Relaxed point defects in GeTe4Na4 (P-421c)

Each is one defect in a periodic cell, named by the atoms that it adds and removes. Nearby atoms may have rearranged, and its site needn't be the most stable one. Unless it was free, the lattice is the bulk crystal's, which may come from another functional.

One Ge vacancy (Ge7Na32Te32), relaxed in r2SCAN+rVV10:
71
Lattice="8.5696 8.5696 -7.7592 17.1392 0 -15.5185 -17.1392 -17.1392 0" pbc="T T T"
Te 17.955 1.966 -21.925
Na 14.438 -0.792 -19.797
Na 5.946 -9.457 -19.61
Ge 12.873 -4.248 -19.397
Ge 21.328 4.253 -19.386
Na 16.453 2.713 -19.312
Na 7.873 -5.987 -19.133
Te 19.298 3.45 -17.982
Te 10.999 -5.091 -17.815
Te 1.977 -9.321 -16.994
Te 6.523 -7.765 -17.009
Te 10.626 -0.874 -16.933
Na 4.98 -10.23 -15.722
Na 3.554 -6.867 -15.72
Na 11.937 1.72 -15.661
Na 13.497 -1.967 -15.62
Ge 8.607 -0.02 -15.509
Na 1.627 -11.9 -15.415
Na 6.838 -5.061 -15.325
Na 10.191 -3.558 -15.251
Na 15.461 3.848 -14.989
Te 0.848 -6.448 -14.142
Te 7.699 -2.01 -14.076
Te 0.929 -14.428 -13.962
Te -0.839 -10.339 -13.998
Te 9.375 1.974 -14.022
Te 3.406 -10.858 -13.102
Te 13.727 2.15 -13.123
Te 5.139 -6.393 -12.994
Te 11.922 -2.294 -13.027
Na 2.45 -7.9 -11.903
Na 5.884 -0.804 -11.854
Na 11.197 0.739 -11.867
Na -2.725 -9.306 -11.789
Ge 12.887 4.209 -11.726
Ge 4.221 -4.373 -11.608
Na 0.767 -11.316 -11.456
Na -0.815 -5.884 -11.519
Na 9.238 -2.544 -11.382
Na 7.829 2.66 -11.417
Te -2.274 -12.061 -10.269
Te 2.196 -5.198 -10.213
Te 10.904 3.438 -10.239
Te 6.227 -3.639 -10.103
Te -6.254 -9.447 -9.346
Te 1.949 -0.829 -9.346
Te 6.568 0.843 -9.285
Te -1.901 -7.735 -9.23
Na -3.51 -10.238 -8.015
Na -5.058 -6.755 -7.962
Na 5.073 -1.637 -8.025
Na 3.563 1.584 -7.975
Ge 8.571 0.118 -7.782
Na -6.946 -12.053 -7.62
Na 1.636 -3.526 -7.644
Na 6.832 3.473 -7.623
Na -1.678 -5.075 -7.52
Te -8.048 -8.642 -7.246
Te -0.817 -2.006 -6.367
Te -9.594 -10.978 -6.253
Te 3.485 -2.396 -5.454
Te -5.133 -10.956 -5.313
Te -3.435 -6.276 -5.288
Te 5.075 2.275 -5.321
Na -6.087 -7.711 -4.271
Na 2.581 0.775 -4.169
Na -7.891 -11.258 -3.721
Na 0.827 -2.599 -3.716
Te -2.244 -3.309 -2.489
Te -11.015 -12.091 -2.332
Ge -8.591 -8.596 -0.094
